Relaxed structures from a DFT study of the reaction O-SiMe3* + Hf(NEtMe)4 → O-Hf(NEtMe)3* + SiMe3(NEtMe) (inhibitor's displacement; following O-H* + SiMe3(NMe2) → O-SiMe3* + HNMe2; the grafted Si is bonded to one O of the surface) on α-cristobalite SiO2(101) with 4.9 single silanols per nm²

They can include metastable forms and reference structures, such as a clean host or a free molecule. Learned potentials proposed many of the starting structures, and made any amorphous part.

A slab (C3H24O64Si33), relaxed in r2SCAN+rVV10 with the first 40 atoms held:
124
Lattice="12.8567 0 0 -2.0524 12.6918 0 0 0 30" pbc="T T F"
H 7.08 2.814 6
H 3.353 5.987 6
H -0.375 9.16 6
H 8.755 12.333 6
H 1.73 0.184 6.474
H 10.859 3.357 6.474
H 7.132 6.53 6.474
H 3.405 9.703 6.474
O 5.86 1.102 7.332
O 2.133 4.275 7.332
O 11.262 7.448 7.332
O 7.535 10.621 7.332
Si 6.589 2.542 7.355
Si 2.862 5.715 7.355
Si -0.866 8.888 7.355
Si 8.264 12.061 7.355
Si 2.254 0.294 7.843
O 9.266 0.518 7.774
Si 11.383 3.467 7.843
O 5.539 3.691 7.774
Si 7.656 6.64 7.843
O 1.812 6.864 7.774
Si 3.929 9.813 7.843
O 10.942 10.037 7.774
O 0 2.816 7.898
O 9.129 5.989 7.898
O 5.402 9.162 7.898
O 1.675 12.335 7.898
Si 5.232 0.017 8.345
O 2.383 1.84 8.29
Si 1.505 3.19 8.345
O 11.512 5.013 8.29
Si 10.634 6.363 8.345
O 7.785 8.186 8.29
Si 6.907 9.536 8.345
O 4.058 11.358 8.29
O 7.806 2.577 8.414
O 4.078 5.75 8.414
O 0.351 8.923 8.414
O 9.48 12.096 8.414
Si 10.774 11.237 8.848
Si 9.108 1.719 8.853
O 10.408 2.677 8.863
Si 5.378 4.894 8.853
O 6.681 5.848 8.863
Si 1.65 8.065 8.853
O 2.952 9.02 8.864
O -0.775 12.188 8.866
O 5.255 0.629 9.84
O 1.526 3.821 9.83
O 10.667 7.009 9.821
O 6.929 10.182 9.821
O 10.525 10.655 10.333
O 8.936 1.152 10.355
O 5.192 4.335 10.358
O 1.459 7.49 10.351
O 9.219 5.327 11.215
O 5.47 8.519 11.229
Si 4.606 0.399 11.299
O 0.106 2.135 11.258
Si 0.869 3.563 11.276
Si 9.993 6.749 11.256
Si 6.261 9.934 11.263
O 1.73 11.697 11.288
O 3.616 1.634 11.627
O -0.157 4.763 11.621
O 8.961 7.941 11.593
O 5.249 11.14 11.609
Si 9.41 1.361 11.891
Si 5.678 4.55 11.89
Si 1.931 7.7 11.887
Si 11.044 10.825 11.854
O -0.347 10.173 11.993
O 10.88 0.746 12.145
O 7.148 3.935 12.127
O 3.406 7.095 12.13
O 9.529 2.927 12.27
O 5.791 6.116 12.274
O 2.035 9.261 12.28
O -1.666 12.383 12.256
O 5.762 0.397 12.43
Si 12.436 1.085 12.385
O 2.031 3.595 12.402
Si 8.697 4.304 12.366
O 11.15 6.765 12.387
Si 4.948 7.488 12.371
O 7.426 9.935 12.385
Si 1.164 10.622 12.361
Si -0.386 5.904 12.749
Si 8.734 9.059 12.745
O 8.348 0.596 12.831
Si 3.371 2.763 12.76
O 4.63 3.772 12.845
O 0.886 6.9 12.832
O 10.016 10.044 12.832
Si 5.055 12.251 12.78
O 8.916 5.014 13.819
O 5.145 8.196 13.829
O 1.265 11.282 13.821
O -0.175 1.74 13.858
H 0.739 1.719 14.172
O 3.031 2.073 14.197
H 9.812 4.952 14.178
O -0.737 5.213 14.182
H 6.048 8.194 14.176
O 8.391 8.328 14.158
H 4.851 10.572 14.232
O 4.901 11.534 14.223
H 8.704 7.424 14.274
H -0.307 4.379 14.393
H 3.608 1.364 14.497
H 1.31 8.399 15.119
H -1.26 10.053 15.167
H 2.887 9.147 15.362
Si 1.073 10.845 15.417
H -1.222 11.771 15.562
C 1.841 9.172 15.679
C -0.752 10.807 15.774
H 2.95 12.324 16.027
H 3.449 0.413 16.413
C 1.941 12.156 16.412
H 1.808 8.893 16.736
H -0.945 10.568 16.823
H 2.035 11.851 17.457

A slab (C15H56HfN4O64Si33), relaxed in r2SCAN+rVV10 with the first 40 atoms held:
173
Lattice="12.8567 0 0 -2.0524 12.6918 0 0 0 30" pbc="T T F"
H 7.08 2.814 6
H 3.353 5.987 6
H -0.375 9.16 6
H 8.755 12.333 6
H 1.73 0.184 6.474
H 10.859 3.357 6.474
H 7.132 6.53 6.474
H 3.405 9.703 6.474
O 5.86 1.102 7.332
O 2.133 4.275 7.332
O 11.262 7.448 7.332
O 7.535 10.621 7.332
Si 6.589 2.542 7.355
Si 2.862 5.715 7.355
Si -0.866 8.888 7.355
Si 8.264 12.061 7.355
Si 2.254 0.294 7.843
O 9.266 0.518 7.774
Si 11.383 3.467 7.843
O 5.539 3.691 7.774
Si 7.656 6.64 7.843
O 1.812 6.864 7.774
Si 3.929 9.813 7.843
O 10.942 10.037 7.774
O 0 2.816 7.898
O 9.129 5.989 7.898
O 5.402 9.162 7.898
O 1.675 12.335 7.898
Si 5.232 0.017 8.345
O 2.383 1.84 8.29
Si 1.505 3.19 8.345
O 11.512 5.013 8.29
Si 10.634 6.363 8.345
O 7.785 8.186 8.29
Si 6.907 9.536 8.345
O 4.058 11.358 8.29
O 7.806 2.577 8.414
O 4.078 5.75 8.414
O 0.351 8.923 8.414
O 9.48 12.096 8.414
Si 5.381 4.896 8.849
Si 10.773 11.238 8.846
Si 9.108 1.72 8.854
O 10.409 2.677 8.864
O 6.682 5.85 8.862
Si 1.649 8.064 8.852
O 2.951 9.02 8.865
O -0.774 12.185 8.868
O 1.54 3.813 9.832
O 10.677 7.006 9.822
O 6.95 10.198 9.813
O 5.216 0.602 9.855
O 1.456 7.473 10.344
O 10.501 10.662 10.328
O 8.936 1.161 10.361
O 5.211 4.336 10.352
O 0.156 2.086 11.249
O 9.26 5.296 11.217
O 5.476 8.521 11.163
Si 6.277 9.928 11.247
Si 4.612 0.399 11.344
Si 0.901 3.525 11.281
Si 10.025 6.723 11.262
O 1.739 11.694 11.402
O -0.159 4.701 11.62
O 8.981 7.9 11.613
O 5.268 11.127 11.612
O 3.649 1.647 11.697
Si 11.047 10.8 11.841
Si 9.434 1.349 11.892
Si 5.7 4.575 11.876
Si 1.945 7.658 11.876
O -0.35 10.128 11.927
O 10.909 0.736 12.116
O 7.164 3.942 12.131
O 3.434 7.073 12.089
O 5.845 6.145 12.24
O 9.539 2.91 12.305
Si 4.969 7.5 12.317
O 2.029 9.213 12.293
O -1.649 12.346 12.287
O 5.816 0.394 12.422
Si 12.464 1.057 12.381
O 2.044 3.57 12.417
Si 8.715 4.293 12.372
O 11.191 6.736 12.384
O 7.434 9.896 12.375
Si 1.14 10.565 12.394
Si -0.362 5.846 12.745
Si 8.744 9.03 12.747
O 8.395 0.567 12.843
Si 3.41 2.79 12.83
O 4.637 3.851 12.841
O 0.931 6.817 12.823
O 10.021 10.022 12.827
Si 5.092 12.236 12.785
O 8.927 5.016 13.825
O 5.15 8.243 13.761
O -0.172 1.73 13.852
O 1.145 11.107 13.903
H 6.051 8.271 14.113
H 0.708 1.627 14.238
H 9.831 4.979 14.17
O -0.72 5.153 14.178
O 8.405 8.313 14.17
H 4.736 10.594 14.25
O 4.967 11.529 14.236
H 6.238 1.867 14.346
O 3.187 2.17 14.293
H -0.354 4.277 14.342
H 8.686 7.396 14.27
H 0.072 8.252 14.695
H -1.357 9.291 14.667
H 6.259 3.519 14.904
H 3.935 2.244 14.993
H 5.914 5.844 15.038
H 3.556 6.812 15.125
H 8.472 2.536 15.234
C -0.44 9.065 15.213
C 6.316 2.485 15.25
Si 0.656 10.56 15.396
H 4.908 0.213 15.507
H 2.724 9.304 15.742
H -1.302 12.006 15.734
H 2.251 0.222 15.946
C 7.667 2.246 15.913
H 1.688 5.388 15.879
N 5.154 2.223 16.114
H 1.8 3.044 16.078
C 5.768 5.814 16.127
H 7.819 1.195 16.165
C 3.48 6.548 16.189
H -0.728 8.695 16.202
C -0.295 11.964 16.159
H 1.394 7.058 16.347
C 2.191 10.062 16.325
C 5.038 0.8 16.426
H 6.485 5.081 16.527
N 4.402 5.476 16.498
C 2.044 6.199 16.517
H 6.065 6.793 16.533
H 2.878 10.89 16.498
H 3.784 7.453 16.742
H 7.76 2.84 16.828
H 5.922 0.404 16.941
H 4.17 0.624 17.066
H 1.046 1.864 17.142
C 1.455 2.88 17.104
H -0.395 11.864 17.243
H 0.628 3.581 17.297
H 1.945 9.614 17.292
Hf 4.382 3.679 17.42
H 1.939 5.884 17.559
N 2.545 3.08 18.046
H 5.599 6.516 18.733
H 5.515 1.659 18.928
N 5.47 3.762 19.131
H 1.127 0.934 19.166
C 2.136 2.851 19.426
H 2.836 0.811 19.602
H 6.98 2.346 19.628
C 5.885 2.448 19.592
H 1.21 3.412 19.631
C 5.311 6.161 19.723
C 1.919 1.379 19.771
H 4.22 6.11 19.755
C 5.921 4.805 20.029
H 7.021 4.879 20.011
H 2.906 3.262 20.085
H 5.639 6.898 20.457
H 5.497 2.235 20.599
H 1.635 1.267 20.82
H 5.659 4.52 21.061

A slab (C15H56HfN4O64Si33), relaxed in r2SCAN+rVV10 with the first 40 atoms held:
173
Lattice="12.8567 0 0 -2.0524 12.6918 0 0 0 30" pbc="T T F"
H 7.08 2.814 6
H 3.353 5.987 6
H -0.375 9.16 6
H 8.755 12.333 6
H 1.73 0.184 6.474
H 10.859 3.357 6.474
H 7.132 6.53 6.474
H 3.405 9.703 6.474
O 5.86 1.102 7.332
O 2.133 4.275 7.332
O 11.262 7.448 7.332
O 7.535 10.621 7.332
Si 6.589 2.542 7.355
Si 2.862 5.715 7.355
Si -0.866 8.888 7.355
Si 8.264 12.061 7.355
Si 2.254 0.294 7.843
O 9.266 0.518 7.774
Si 11.383 3.467 7.843
O 5.539 3.691 7.774
Si 7.656 6.64 7.843
O 1.812 6.864 7.774
Si 3.929 9.813 7.843
O 10.942 10.037 7.774
O 0 2.816 7.898
O 9.129 5.989 7.898
O 5.402 9.162 7.898
O 1.675 12.335 7.898
Si 5.232 0.017 8.345
O 2.383 1.84 8.29
Si 1.505 3.19 8.345
O 11.512 5.013 8.29
Si 10.634 6.363 8.345
O 7.785 8.186 8.29
Si 6.907 9.536 8.345
O 4.058 11.358 8.29
O 7.806 2.577 8.414
O 4.078 5.75 8.414
O 0.351 8.923 8.414
O 9.48 12.096 8.414
Si 5.38 4.894 8.848
Si 10.775 11.237 8.847
Si 9.109 1.72 8.851
O 10.408 2.678 8.863
O 6.68 5.85 8.863
Si 1.649 8.065 8.852
O 2.953 9.019 8.865
O -0.774 12.187 8.867
O 5.216 0.626 9.847
O 1.529 3.843 9.816
O 10.686 7.025 9.812
O 6.921 10.16 9.834
O 5.207 4.315 10.345
O 1.456 7.478 10.346
O 10.527 10.649 10.329
O 8.952 1.146 10.353
O 0.201 2.083 11.234
O 9.266 5.307 11.173
Si 10.025 6.735 11.246
Si 4.635 0.371 11.338
Si 0.919 3.535 11.271
O 5.496 8.51 11.299
Si 6.295 9.92 11.3
O 1.822 11.632 11.344
O -0.156 4.685 11.65
O 8.985 7.908 11.611
O 5.299 11.131 11.669
O 3.605 1.546 11.752
Si 11.088 10.79 11.837
Si 9.478 1.354 11.872
Si 5.722 4.522 11.865
Si 1.955 7.638 11.876
O -0.302 10.129 11.93
O 10.95 0.735 12.097
O 7.202 3.913 12.082
O 3.43 7.016 12.081
O 9.597 2.921 12.25
Si 8.748 4.288 12.326
O 5.838 6.084 12.26
O 2.062 9.185 12.322
O -1.609 12.34 12.264
O 5.844 0.414 12.407
Si 12.507 1.05 12.361
O 2.106 3.598 12.356
O 11.188 6.736 12.372
Si 4.958 7.434 12.387
O 7.483 9.916 12.398
Si 1.196 10.554 12.376
Si -0.371 5.852 12.749
O 8.442 0.594 12.843
Si 3.413 2.748 12.823
O 4.695 3.739 12.828
O 0.923 6.818 12.821
Si 8.784 9.033 12.761
O 10.075 10.008 12.831
Si 5.125 12.282 12.803
O -0.111 1.714 13.833
O 8.969 5.008 13.777
O 5.055 8.053 13.888
O 1.243 11.174 13.854
H 9.876 4.972 14.115
H 0.796 1.647 14.167
O -0.745 5.193 14.195
H 5.939 8.232 14.231
O 8.474 8.312 14.186
O 3.131 2.156 14.296
H 8.73 7.386 14.265
O 5.027 11.66 14.294
H -0.345 4.341 14.404
H 2.236 4.936 14.436
H 4.396 10.951 14.445
H 6.671 3.547 14.598
H 0.208 8.404 14.817
H 3.896 5.273 14.899
H -1.2 9.47 14.892
H 3.137 2.811 15.062
H 2.489 7.283 15.075
H 8.097 1.632 15.303
C 2.878 5.182 15.293
C -0.243 9.234 15.366
Si 0.882 10.718 15.41
H 5.758 2.39 15.533
H 6.933 5.827 15.461
C 6.568 3.136 15.609
H 0.96 3.286 15.735
H 3.013 9.493 15.675
H -0.917 12.364 15.721
C 2.447 6.527 15.86
C 7.857 2.429 16.01
H 8.696 3.128 16.022
H 2.7 0.371 16.165
N 2.865 4.065 16.25
H 1.424 6.505 16.241
C 2.504 10.29 16.226
C 0.035 12.161 16.221
H 3.165 11.159 16.274
H -0.454 8.881 16.379
N 6.145 4.189 16.527
C 6.951 5.39 16.47
C 1.518 3.647 16.614
H 8.003 5.209 16.725
H 3.117 6.84 16.663
H 7.764 1.99 17.006
H 5.507 0.84 17.09
H 0.924 4.45 17.068
H 6.56 6.135 17.168
H 2.361 9.932 17.249
H 1.558 2.814 17.321
H -0.184 11.954 17.272
Hf 4.46 3.807 17.561
H 2.279 12.589 17.991
C 5.045 0.73 18.078
N 4.321 1.949 18.397
H 3.826 7.892 18.568
H 2.283 5.905 18.77
H 4.604 12.148 18.758
N 4.213 5.202 19.007
C 6.128 0.353 19.086
H 6.855 1.162 19.186
H 2.691 0.981 19.337
C 3.421 1.782 19.527
C 3.124 6.042 19.457
C 3.468 7.528 19.533
H 6.07 4.391 19.586
H 2.858 2.704 19.71
H 2.588 8.109 19.816
C 5.34 5.142 19.924
H 5.889 6.089 19.994
H 5.708 0.15 20.072
H 4.244 7.723 20.276
H 2.777 5.708 20.45
H 3.944 1.539 20.461
H 5.029 4.85 20.939

A slab (C15H56HfN4O64Si33), relaxed in r2SCAN+rVV10 with the first 40 atoms held:
173
Lattice="12.8567 0 0 -2.0524 12.6918 0 0 0 30" pbc="T T F"
H 7.08 2.814 6
H 3.353 5.987 6
H -0.375 9.16 6
H 8.755 12.333 6
H 1.73 0.184 6.474
H 10.859 3.357 6.474
H 7.132 6.53 6.474
H 3.405 9.703 6.474
O 5.86 1.102 7.332
O 2.133 4.275 7.332
O 11.262 7.448 7.332
O 7.535 10.621 7.332
Si 6.589 2.542 7.355
Si 2.862 5.715 7.355
Si -0.866 8.888 7.355
Si 8.264 12.061 7.355
Si 2.254 0.294 7.843
O 9.266 0.518 7.774
Si 11.383 3.467 7.843
O 5.539 3.691 7.774
Si 7.656 6.64 7.843
O 1.812 6.864 7.774
Si 3.929 9.813 7.843
O 10.942 10.037 7.774
O 0 2.816 7.898
O 9.129 5.989 7.898
O 5.402 9.162 7.898
O 1.675 12.335 7.898
Si 5.232 0.017 8.345
O 2.383 1.84 8.29
Si 1.505 3.19 8.345
O 11.512 5.013 8.29
Si 10.634 6.363 8.345
O 7.785 8.186 8.29
Si 6.907 9.536 8.345
O 4.058 11.358 8.29
O 7.806 2.577 8.414
O 4.078 5.75 8.414
O 0.351 8.923 8.414
O 9.48 12.096 8.414
Si 10.775 11.237 8.845
Si 9.109 1.719 8.852
O 10.408 2.678 8.863
Si 5.38 4.894 8.851
O 6.681 5.85 8.863
Si 1.649 8.065 8.852
O 2.953 9.018 8.866
O -0.774 12.187 8.867
O 5.222 0.625 9.847
O 1.531 3.843 9.816
O 10.684 7.02 9.815
O 6.924 10.164 9.832
O 1.451 7.48 10.346
O 10.522 10.647 10.324
O 8.951 1.145 10.354
O 5.211 4.324 10.352
O 0.197 2.084 11.229
O 9.268 5.307 11.189
Si 4.644 0.366 11.339
Si 0.919 3.533 11.27
Si 10.03 6.734 11.253
O 5.516 8.5 11.292
Si 6.304 9.917 11.298
O 1.835 11.626 11.345
O 8.993 7.91 11.618
O 3.609 1.541 11.744
O -0.154 4.683 11.652
O 5.3 11.12 11.672
Si 11.096 10.791 11.826
Si 9.477 1.35 11.874
Si 5.721 4.519 11.876
Si 1.958 7.636 11.874
O -0.295 10.126 11.904
O 10.95 0.73 12.093
O 7.202 3.912 12.095
O 3.437 7.019 12.063
O -1.6 12.341 12.249
O 9.598 2.917 12.253
Si 8.749 4.283 12.337
O 5.836 6.079 12.288
O 2.064 9.181 12.328
O 5.853 0.413 12.408
Si 12.508 1.046 12.354
O 2.106 3.591 12.357
O 11.198 6.737 12.374
Si 4.961 7.435 12.383
O 7.495 9.924 12.391
Si 1.197 10.55 12.371
O 8.442 0.591 12.846
Si 3.411 2.736 12.819
O 4.693 3.728 12.832
Si -0.363 5.85 12.752
O 0.936 6.809 12.824
Si 8.796 9.043 12.76
O 10.089 10.015 12.829
Si 5.13 12.273 12.806
O -0.108 1.703 13.829
O 8.967 4.994 13.793
O 1.216 11.168 13.85
O 5.044 8.082 13.876
H 9.873 4.963 14.134
H 0.798 1.622 14.162
O -0.735 5.192 14.199
O 8.494 8.337 14.193
O 3.125 2.124 14.284
H 8.731 7.407 14.279
H 5.923 8.166 14.266
O 5.021 11.636 14.289
H -0.338 4.338 14.405
H 4.529 10.815 14.386
H 2.308 4.894 14.464
H 6.674 3.759 14.766
H 0.218 8.363 14.791
H -1.197 9.421 14.875
H 3.959 5.185 14.992
H 3.123 2.758 15.067
H 2.579 7.222 15.126
H 6.925 6.01 15.169
C 2.925 5.115 15.347
C -0.238 9.188 15.345
H 5.673 2.464 15.397
Si 0.884 10.674 15.401
H 2.998 9.427 15.59
C 6.486 3.153 15.658
H 0.944 3.261 15.696
H 7.383 2.547 15.849
H -0.914 12.307 15.752
C 2.503 6.465 15.908
H 2.698 0.313 16.212
C 6.878 6.264 16.23
C 2.519 10.218 16.174
H 3.193 11.076 16.21
C 0.039 12.098 16.247
N 2.848 3.988 16.289
H 1.469 6.459 16.26
H 5.894 6.696 16.435
H 7.635 7.025 16.436
H -0.445 8.826 16.357
C 1.477 3.599 16.599
H 3.153 6.767 16.732
N 6.13 3.97 16.809
H 5.222 0.749 16.888
H 8.113 4.641 16.945
H 0.888 4.412 17.041
C 7.092 5.024 17.092
H 2.401 9.841 17.193
H 1.472 2.757 17.297
H -0.178 11.869 17.294
Hf 4.349 3.644 17.694
C 4.99 0.618 17.952
H 2.339 12.391 18.017
H 7.012 5.307 18.147
N 4.187 1.743 18.41
H 4.791 12.256 18.352
H 6.931 1.316 18.591
C 6.296 0.436 18.719
H 4.104 7.642 18.703
H 2.3 5.893 18.811
N 4.09 4.939 19.223
H 2.678 0.633 19.391
C 3.406 1.432 19.593
C 3.092 5.932 19.565
C 3.635 7.356 19.647
H 6.116 0.295 19.787
H 2.848 2.311 19.927
H 2.83 8.062 19.859
H 5.729 3.857 19.985
C 5.07 4.692 20.268
H 4.027 1.103 20.439
H 4.38 7.457 20.438
H 5.723 5.553 20.458
H 2.622 5.671 20.528
H 4.592 4.41 21.217

A slab (C15H56HfN4O64Si33), relaxed in r2SCAN+rVV10 with the first 40 atoms held:
173
Lattice="12.8567 0 0 -2.0524 12.6918 0 0 0 30" pbc="T T F"
H 7.08 2.814 6
H 3.353 5.987 6
H -0.375 9.16 6
H 8.755 12.333 6
H 1.73 0.184 6.474
H 10.859 3.357 6.474
H 7.132 6.53 6.474
H 3.405 9.703 6.474
O 5.86 1.102 7.332
O 2.133 4.275 7.332
O 11.262 7.448 7.332
O 7.535 10.621 7.332
Si 6.589 2.542 7.355
Si 2.862 5.715 7.355
Si -0.866 8.888 7.355
Si 8.264 12.061 7.355
Si 2.254 0.294 7.843
O 9.266 0.518 7.774
Si 11.383 3.467 7.843
O 5.539 3.691 7.774
Si 7.656 6.64 7.843
O 1.812 6.864 7.774
Si 3.929 9.813 7.843
O 10.942 10.037 7.774
O 0 2.816 7.898
O 9.129 5.989 7.898
O 5.402 9.162 7.898
O 1.675 12.335 7.898
Si 5.232 0.017 8.345
O 2.383 1.84 8.29
Si 1.505 3.19 8.345
O 11.512 5.013 8.29
Si 10.634 6.363 8.345
O 7.785 8.186 8.29
Si 6.907 9.536 8.345
O 4.058 11.358 8.29
O 7.806 2.577 8.414
O 4.078 5.75 8.414
O 0.351 8.923 8.414
O 9.48 12.096 8.414
Si 9.11 1.723 8.845
Si 10.776 11.237 8.848
O 10.409 2.68 8.862
Si 5.378 4.891 8.852
O 6.68 5.848 8.864
Si 1.649 8.065 8.853
O 2.953 9.019 8.865
O -0.775 12.189 8.866
O 5.259 0.633 9.837
O 1.532 3.824 9.83
O 10.677 7.015 9.817
O 6.894 10.163 9.837
O 8.953 1.154 10.344
O 5.2 4.299 10.345
O 1.447 7.484 10.347
O 10.532 10.656 10.333
O 9.222 5.33 11.194
Si 10.003 6.747 11.25
Si 4.616 0.386 11.295
O 0.141 2.127 11.266
Si 0.892 3.561 11.282
O 5.471 8.526 11.316
Si 6.26 9.94 11.306
O 1.757 11.674 11.277
O 3.605 1.607 11.625
O -0.143 4.749 11.637
O 8.975 7.938 11.596
O 5.273 11.153 11.689
Si 11.071 10.818 11.848
Si 9.445 1.377 11.867
Si 5.697 4.518 11.872
Si 1.942 7.679 11.877
O -0.321 10.161 11.976
O 10.908 0.745 12.128
O 7.172 3.907 12.113
O 3.404 7.037 12.089
O 5.806 6.084 12.23
O 9.577 2.942 12.254
Si 8.715 4.303 12.345
O 2.057 9.238 12.275
O -1.638 12.374 12.258
O 5.764 0.401 12.428
Si 12.463 1.074 12.381
O 2.058 3.594 12.405
O 11.157 6.75 12.383
Si 4.937 7.438 12.396
O 7.459 9.93 12.398
Si 1.192 10.601 12.351
O 8.378 0.636 12.807
Si 3.388 2.742 12.757
O 4.662 3.733 12.837
Si -0.377 5.9 12.753
O 0.893 6.894 12.834
Si 8.767 9.054 12.752
O 10.047 10.043 12.834
Si 5.071 12.296 12.833
O 8.928 5.022 13.798
O 1.282 11.271 13.809
O -0.165 1.715 13.866
O 5.05 8.009 13.907
H 0.752 1.712 14.174
O 3.048 2.056 14.198
H 9.824 4.964 14.159
O -0.737 5.223 14.193
H 8.699 7.39 14.242
H 5.924 8.257 14.227
O 8.477 8.327 14.179
H 7.86 11.607 14.221
O 4.912 11.701 14.309
H -0.278 4.412 14.432
H 3.604 1.317 14.471
H 6.419 1.868 14.688
H 8.164 1.837 14.944
H 5.637 11.882 14.987
H 10.353 0.406 15.054
H 1.539 8.394 15.135
H 7.276 3.344 15.176
H -1.153 9.942 15.205
C 8.073 12.039 15.206
C 7.224 2.257 15.328
H 3.065 9.268 15.288
Si 1.159 10.827 15.406
H 6.711 9.894 15.476
H 8.988 11.563 15.583
H -1.163 11.66 15.607
C 2.039 9.212 15.66
C -0.658 10.709 15.808
H 10.627 3.541 15.903
H 2.956 12.423 15.999
N 6.934 11.875 16.116
H 3.412 0.409 16.416
C 6.695 10.458 16.419
C 1.962 12.188 16.395
H 12.074 1.683 16.614
H 4.975 2.328 16.612
N 7.026 1.921 16.729
H 9.056 3.759 16.701
H 2.073 8.949 16.721
H 5.679 10.351 16.814
C 10.09 3.451 16.862
H -0.821 10.461 16.86
H 8.707 9.87 17.004
H 5.967 3.67 17.146
C 5.843 2.579 17.243
Hf 8.58 0.8 17.403
N 10.157 2.094 17.374
C 7.686 9.829 17.389
H 2.087 11.876 17.436
H 7.442 8.775 17.548
C 11.543 1.704 17.581
H 10.554 4.164 17.558
H 9.146 12.252 17.707
H 12.047 2.473 18.189
C 11.687 0.359 18.27
H 4.599 11.777 18.257
H 12.74 0.087 18.363
H 7.657 10.339 18.355
C 5.533 2.23 18.684
H 5.302 1.169 18.786
H 4.668 2.798 19.032
N 8.193 0.112 19.261
H 11.255 0.384 19.273
H 6.379 2.457 19.337
C 5.066 11.825 19.252
H 5.402 10.808 19.494
H 4.267 12.098 19.956
H 9.409 1.241 20.494
C 8.693 0.419 20.586
H 8.12 11.53 20.699
H 7.867 0.795 21.212
C 7.301 11.933 21.297
H 6.589 11.126 21.482
H 7.701 12.246 22.263

A slab (C9H39HfN3O64Si32), relaxed in r2SCAN+rVV10 with the first 40 atoms held:
148
Lattice="12.8567 0 0 -2.0524 12.6918 0 0 0 30" pbc="T T F"
H 7.08 2.814 6
H 3.353 5.987 6
H -0.375 9.16 6
H 8.755 12.333 6
H 1.73 0.184 6.474
H 10.859 3.357 6.474
H 7.132 6.53 6.474
H 3.405 9.703 6.474
O 5.86 1.102 7.332
O 2.133 4.275 7.332
O 11.262 7.448 7.332
O 7.535 10.621 7.332
Si 6.589 2.542 7.355
Si 2.862 5.715 7.355
Si -0.866 8.888 7.355
Si 8.264 12.061 7.355
Si 2.254 0.294 7.843
O 9.266 0.518 7.774
Si 11.383 3.467 7.843
O 5.539 3.691 7.774
Si 7.656 6.64 7.843
O 1.812 6.864 7.774
Si 3.929 9.813 7.843
O 10.942 10.037 7.774
O 0 2.816 7.898
O 9.129 5.989 7.898
O 5.402 9.162 7.898
O 1.675 12.335 7.898
Si 5.232 0.017 8.345
O 2.383 1.84 8.29
Si 1.505 3.19 8.345
O 11.512 5.013 8.29
Si 10.634 6.363 8.345
O 7.785 8.186 8.29
Si 6.907 9.536 8.345
O 4.058 11.358 8.29
O 7.806 2.577 8.414
O 4.078 5.75 8.414
O 0.351 8.923 8.414
O 9.48 12.096 8.414
Si 9.108 1.72 8.853
O 10.407 2.677 8.864
Si 5.378 4.892 8.853
O 6.679 5.849 8.863
Si 1.651 8.063 8.851
O 2.952 9.021 8.863
Si 10.781 11.238 8.853
O -0.776 12.195 8.863
O 5.222 0.678 9.815
O 1.521 3.832 9.823
O 10.656 7.004 9.824
O 6.907 10.187 9.825
O 1.47 7.453 10.335
O 10.588 10.659 10.348
O 8.941 1.144 10.357
O 5.199 4.316 10.351
O 9.189 5.35 11.241
O 5.456 8.529 11.242
O 1.709 11.735 11.245
Si 4.539 0.46 11.26
O 0.071 2.18 11.261
Si 0.854 3.6 11.268
Si 9.979 6.765 11.262
Si 6.249 9.938 11.272
O 3.553 1.68 11.623
O -0.17 4.812 11.588
O 8.958 7.972 11.59
O 5.228 11.135 11.652
Si 9.413 1.368 11.892
Si 5.664 4.541 11.887
Si 1.935 7.704 11.866
Si 11.079 10.863 11.88
O -0.313 10.243 12.12
O 10.877 0.764 12.183
O 7.133 3.925 12.155
O 5.796 6.112 12.239
O 3.402 7.091 12.154
O 2.062 9.276 12.173
O 5.746 0.489 12.347
O 9.514 2.935 12.263
O -1.665 12.43 12.253
Si 12.436 1.126 12.398
O 2.002 3.641 12.401
Si 8.679 4.31 12.381
O 11.131 6.786 12.398
Si 4.949 7.477 12.376
O 7.417 9.959 12.391
Si 1.236 10.656 12.375
Si -0.391 5.933 12.737
Si 8.74 9.095 12.738
Si 4.998 12.32 12.721
O 8.344 0.586 12.831
Si 3.328 2.79 12.799
O 4.609 3.788 12.844
O 0.872 6.94 12.823
O 10.013 10.085 12.823
O 8.914 4.99 13.846
O 5.188 8.149 13.843
O 1.552 11.263 13.812
O -0.159 1.781 13.867
H 0.765 1.786 14.164
O 3.003 2.126 14.221
H 9.824 4.957 14.17
O -0.727 5.214 14.161
H 6.105 8.143 14.152
O 8.391 8.375 14.159
O 4.604 11.7 14.199
H -0.303 4.367 14.34
H 8.768 7.502 14.316
H 6.264 1.628 14.406
H 4.958 10.841 14.465
H 2.609 8.597 14.735
H 3.729 1.675 14.806
H -1.002 10.343 15.007
H 10.541 11.487 15.312
H -0.179 12.687 15.302
C 6.029 1.8 15.454
Hf 2.457 11.683 15.529
H 5.871 2.88 15.564
N 4.816 1.071 15.849
C 2.36 8.404 15.781
C -1.436 11.013 15.752
H 2.24 7.326 15.896
H 6.913 1.532 16.047
H 1.398 8.875 16.002
C -0.416 12.065 16.173
H 4.396 8.402 16.459
N 3.652 10.361 16.521
H 11.085 10.411 16.598
C 3.459 8.931 16.686
N 0.828 11.512 16.702
H 1.187 0.05 16.918
H 5.732 10.356 16.948
H 4.229 2.754 16.961
C 4.248 1.661 17.078
H 4.937 11.93 17.097
H 3.212 1.333 17.171
C 4.8 10.855 17.257
H 3.223 8.702 17.739
H -0.021 10.064 18.006
C 0.676 10.912 18.009
C 5.006 1.296 18.348
H 6.055 1.594 18.291
H 4.693 10.699 18.341
H 1.64 10.547 18.366
H 4.964 0.217 18.521
H 0.296 11.642 18.74
H 4.567 1.793 19.216
